Relaxed crystal structures

Tl3TaSe4 (I-43m), relaxed in r2SCAN+rVV10:
{"group": "I-43m", "cell": {"a": 7.883}, "sites": [["Ta", "2a", 0, 0, 0], ["Tl", "6b", 0, 0.5, 0.5], ["Se", "8c", 0.1758, 0.1758, 0.1758]]}

Cu3PaSe4 (P-43m), relaxed in r2SCAN+rVV10:
{"group": "P-43m", "cell": {"a": 5.814}, "sites": [["Pa", "1a", 0, 0, 0], ["Cu", "3d", 0.5, 0, 0], ["Se", "4e", 0.2639, 0.2639, 0.2639]]}

Sr3SnSe4 (Cmmm), relaxed in r2SCAN+rVV10:
{"group": "Cmmm", "cell": {"a": 12.401, "b": 8.775, "c": 4.382}, "sites": [["Sn", "2a", 0, 0, 0], ["Sr", "2b", 0.5, 0, 0], ["Sr", "4f", 0.25, 0.25, 0.5], ["Se", "4g", 0.2482, 0, 0], ["Se", "4j", 0, 0.2466, 0.5]]}

Sr3PbSe4 (Cmmm), relaxed in r2SCAN+rVV10:
{"group": "Cmmm", "cell": {"a": 12.454, "b": 8.811, "c": 4.401}, "sites": [["Pb", "2a", 0, 0, 0], ["Sr", "2b", 0.5, 0, 0], ["Sr", "4f", 0.25, 0.25, 0.5], ["Se", "4g", 0.25, 0, 0], ["Se", "4j", 0, 0.2502, 0.5]]}

Sr3PbSe4 (I-43m), relaxed in r2SCAN+rVV10:
{"group": "I-43m", "cell": {"a": 12.455}, "sites": [["Pb", "8c", 0.125, 0.125, 0.125], ["Sr", "24g", 0.125, 0.125, 0.6261], ["Se", "8c", 0.3751, 0.3751, 0.3751], ["Se", "24g", 0.1249, 0.1249, 0.3749]]}

Sr3GeSe4 (I-43m), relaxed in r2SCAN+rVV10:
{"group": "I-43m", "cell": {"a": 12.236}, "sites": [["Ge", "8c", 0.1181, 0.1181, 0.1181], ["Sr", "24g", 0.1249, 0.1249, 0.6266], ["Se", "8c", 0.3864, 0.3864, 0.3864], ["Se", "24g", 0.1249, 0.1249, 0.3678]]}
